Relaxed structures: P21/c Bi2O3(10-1) on Fd-3m Si(100)

1 cell of Bi2O3(10-1) on 4 of Si(100), with [010] along [011]; the film is strained by +2.5% and −4.7% in the plane and +1.4% along its normal. The learned potential PET-MAD placed the film on the substrate, for up to three pairs of terminations. DFT then relaxed up to 6 Å on each side of the interface, with the rest of the substrate held and the rest of the film rigid, and the same atoms of each slab alone.

The strained slab of P21/c Bi2O3(10-1) alone (28 Bi and 42 O atoms), relaxed in r2SCAN+rVV10:
70
Lattice="7.6806 0 0 0 7.6806 0 0 0 33.6" pbc="T T F"
O 0.747 6.852 7.295
Bi 7.647 4.704 7.391
Bi 6.797 0.269 7.951
O 7.464 2.441 8.165
O 6.016 5.668 8.304
O 0.97 4.726 9.192
O 2.628 1.383 9.264
Bi 2.115 6.85 9.412
O 0.133 0.188 9.795
Bi 4.55 2.075 9.986
Bi 0.829 2.556 10.02
O 3.961 4.337 10.121
Bi 5.733 5.396 10.54
O 4.728 7.531 10.786
O 6.516 3.188 11.044
O 1.971 6.643 11.599
O 3.869 2.264 11.982
Bi 2.778 4.211 12.202
O 4.5 5.406 12.674
Bi 0.04 7.167 12.681
Bi 3.869 7.593 12.749
O 0.68 1.698 12.773
Bi 6.63 2.866 13.224
O 0.001 4.88 13.496
O 5.806 0.535 13.733
O 2.72 3.949 14.413
O 0.846 7.286 14.656
Bi 1.888 1.615 14.921
O 0.155 2.761 15.374
Bi 4.66 4.571 15.394
Bi 0.802 4.996 15.476
O 4.01 6.751 15.497
Bi 5.722 0.29 15.945
O 4.662 2.235 16.219
O 6.565 5.581 16.458
O 1.959 1.32 17.145
O 3.867 4.665 17.389
Bi 2.8 6.605 17.655
O 4.511 0.142 18.103
Bi 0.04 1.878 18.135
Bi 3.857 2.326 18.204
O 0.688 4.135 18.231
Bi 6.63 5.272 18.677
O 0.001 7.286 18.949
O 5.806 2.941 19.185
O 2.72 6.355 19.866
O 0.846 2.012 20.109
Bi 1.888 4.021 20.374
O 0.169 5.194 20.84
Bi 4.663 6.961 20.848
O 4.029 1.478 20.931
Bi 0.806 7.401 20.923
Bi 5.742 2.672 21.408
O 4.659 4.635 21.615
O 6.546 0.242 22.001
O 2.01 3.687 22.557
O 3.809 7.031 22.815
Bi 2.8 1.484 23.056
O 4.566 2.553 23.483
Bi 0.025 4.316 23.595
Bi 3.974 4.819 23.618
O 0.717 6.698 23.831
Bi 6.425 0.021 24.201
O 7.577 2.155 24.403
O 5.901 5.501 24.35
O 2.528 1.19 25.296
O 1.085 4.437 25.444
Bi 1.738 6.618 25.677
Bi 0.899 2.174 26.211
O 0.112 0.048 26.34
